Relaxed point defects in Y2Mo3O12 (Pbcn)

Each is one defect in a periodic cell, named by the atoms that it adds and removes. Nearby atoms may have rearranged, and its site needn't be the most stable one. Unless it was free, the lattice is the bulk crystal's, which may come from another functional.

Sb in place of one Mo atom (Mo11O48SbY8, charge -1), loosely relaxed in r2SCAN:
68
Lattice="0 10.0194 0 0 0 10.1281 13.9813 0 0" pbc="T T T"
O 10.683 3.204 0.167
O 10.272 8.217 0.201
Y 1.656 2.523 0.362
Y 5.321 7.485 0.353
O 13.497 3.223 0.725
O 7.446 8.219 0.74
O 8.936 0.651 0.895
O 11.992 5.662 0.91
Mo 11.95 3.918 1.173
Mo 8.993 8.933 1.179
O 7.871 3.737 1.365
O 13.113 8.687 1.396
O 1.105 0.752 1.671
O 5.856 5.769 1.706
O 2.388 3.612 2.051
O 4.668 8.607 2.189
Mo 7.036 4.755 2.536
Mo 13.936 9.758 2.534
O 11.616 3.589 2.866
O 9.298 8.628 2.887
O 12.735 0.744 3.336
O 8.202 5.792 3.357
O 6.214 3.747 3.711
O 0.814 8.794 3.727
Sb 2.035 3.96 3.849
Mo 4.99 8.95 3.892
O 5.119 0.668 4.121
O 1.978 5.802 4.123
O 0.392 3.204 4.306
O 6.518 8.195 4.346
Y 12.409 2.519 4.718
Y 8.642 7.521 4.742
O 3.354 3.211 4.93
O 3.698 8.321 4.903
O 10.291 1.814 5.257
O 10.686 6.821 5.269
Y 5.297 2.534 5.38
Y 1.647 7.497 5.362
O 7.471 1.816 5.78
O 13.503 6.8 5.844
O 8.942 9.377 5.944
O 11.988 4.359 5.974
Mo 9.011 1.103 6.225
Mo 11.953 6.092 6.263
O 13.082 1.244 6.445
O 7.851 6.291 6.441
O 5.854 4.242 6.783
O 1.141 9.254 6.771
O 4.738 1.346 7.228
O 2.315 6.448 7.258
Mo 13.958 0.25 7.608
Mo 7.007 5.275 7.61
O 9.306 1.409 7.943
O 11.63 6.396 7.972
O 8.175 4.26 8.453
O 12.805 9.232 8.462
O 0.813 1.276 8.764
O 6.157 6.29 8.774
Mo 4.994 1.045 8.941
Mo 2.004 6.072 8.946
O 1.942 4.327 9.147
O 5.06 9.324 9.231
O 6.524 1.781 9.425
O 0.453 6.764 9.413
Y 8.64 2.501 9.785
Y 12.337 7.503 9.805
O 3.685 1.751 9.876
O 3.291 6.763 9.944

Sb in place of one Mo atom (Mo11O48SbY8, charge +1), loosely relaxed in r2SCAN:
68
Lattice="0 10.0194 0 0 0 10.1281 13.9813 0 0" pbc="T T T"
O 10.289 8.246 0.125
O 10.606 3.268 0.19
Y 1.5 2.466 0.291
Y 5.35 7.526 0.323
O 13.417 3.197 0.717
O 7.472 8.207 0.702
O 12.013 5.699 0.827
O 8.942 0.633 0.97
Mo 11.899 3.972 1.147
Mo 9.02 8.902 1.163
O 13.14 8.634 1.355
O 7.736 3.65 1.496
O 1.129 0.676 1.566
O 5.763 5.744 1.653
O 4.767 8.586 2.239
Mo 13.961 9.716 2.47
O 1.73 3.358 2.58
Mo 6.848 4.716 2.579
O 11.589 3.674 2.863
O 9.344 8.5 2.85
O 12.78 0.774 3.228
O 7.992 5.718 3.465
O 0.659 3.181 3.728
O 5.854 3.77 3.708
O 0.858 8.822 3.709
Mo 5.075 8.984 3.926
O 2.163 5.962 4.034
O 5.102 0.718 4.129
Sb 2.269 4.167 4.299
O 6.621 8.3 4.411
Y 12.249 2.448 4.598
Y 8.704 7.449 4.742
O 3.791 8.329 4.948
O 10.766 6.631 5.193
O 10.331 1.825 5.386
O 3.248 3.101 5.393
Y 1.727 7.7 5.44
Y 5.439 2.467 5.486
O 13.58 6.96 5.686
O 7.493 1.675 5.823
O 12.469 4.333 5.776
O 9.087 9.309 5.987
Mo 12.142 6.05 6.125
O 13.263 1.257 6.21
Mo 9.049 1.016 6.315
O 7.967 6.286 6.504
O 5.942 4.253 6.751
O 1.28 9.318 6.883
O 2.219 6.246 7.137
O 4.671 1.401 7.307
Mo 13.969 0.313 7.52
Mo 7.065 5.285 7.639
O 11.837 6.304 7.841
O 9.25 1.318 8.034
O 12.771 9.314 8.307
O 8.175 4.246 8.529
O 0.695 1.413 8.699
O 6.17 6.313 8.754
Mo 1.986 6.104 8.895
Mo 4.907 1.127 9.03
O 0.488 6.914 9.313
O 4.964 9.417 9.328
O 1.888 4.411 9.391
O 6.443 1.839 9.501
Y 12.319 7.532 9.694
O 3.312 6.853 9.773
Y 8.568 2.484 9.884
O 3.585 1.854 9.963

Sb in place of one Mo atom (Mo11O48SbY8, atomic moments summing to 0.8 μB), loosely relaxed in r2SCAN:
68
Lattice="0 10.0194 0 0 0 10.1281 13.9813 0 0" pbc="T T T"
O 10.694 3.195 0.156
O 10.285 8.219 0.22
Y 1.646 2.525 0.301
Y 5.351 7.48 0.337
O 13.506 3.22 0.76
O 7.459 8.212 0.757
O 8.943 0.648 0.918
O 11.995 5.659 0.886
Mo 11.945 3.918 1.166
Mo 9.002 8.929 1.199
O 7.854 3.717 1.384
O 13.145 8.735 1.378
O 1.188 0.756 1.653
O 5.841 5.758 1.707
O 2.395 3.602 2.058
O 4.683 8.602 2.178
Mo 7.01 4.738 2.544
Mo 0.026 9.774 2.509
O 11.593 3.602 2.863
O 9.309 8.623 2.907
O 12.857 0.817 3.333
O 8.177 5.767 3.373
O 6.164 3.735 3.714
O 0.87 8.796 3.7
Sb 2.087 3.925 3.853
Mo 4.998 8.938 3.876
O 5.083 0.657 4.127
O 1.85 5.77 4.147
O 0.356 3.288 4.313
O 6.533 8.21 4.332
Y 12.267 2.495 4.707
Y 8.639 7.496 4.741
O 3.707 8.245 4.867
O 3.316 3.198 5.014
O 10.247 1.79 5.267
O 10.708 6.807 5.258
Y 5.328 2.508 5.4
Y 1.659 7.589 5.422
O 7.444 1.762 5.816
O 13.535 6.823 5.779
O 12.083 4.363 5.933
O 8.936 9.336 5.984
Mo 11.994 6.104 6.23
Mo 8.986 1.058 6.26
O 13.047 1.265 6.414
O 7.87 6.262 6.441
O 5.861 4.225 6.776
O 1.126 9.305 6.769
O 4.729 1.325 7.223
O 2.316 6.471 7.259
Mo 13.912 0.284 7.594
Mo 7.017 5.255 7.609
O 11.693 6.404 7.937
O 9.295 1.378 7.965
O 12.773 9.252 8.436
O 8.178 4.237 8.456
O 0.75 1.325 8.747
O 6.163 6.274 8.766
Mo 4.988 1.042 8.939
Mo 2.007 6.105 8.954
O 1.933 4.359 9.169
O 5.053 9.325 9.238
O 6.514 1.781 9.423
O 0.462 6.808 9.419
Y 8.629 2.49 9.808
Y 12.33 7.515 9.807
O 3.668 1.758 9.858
O 3.292 6.784 9.954
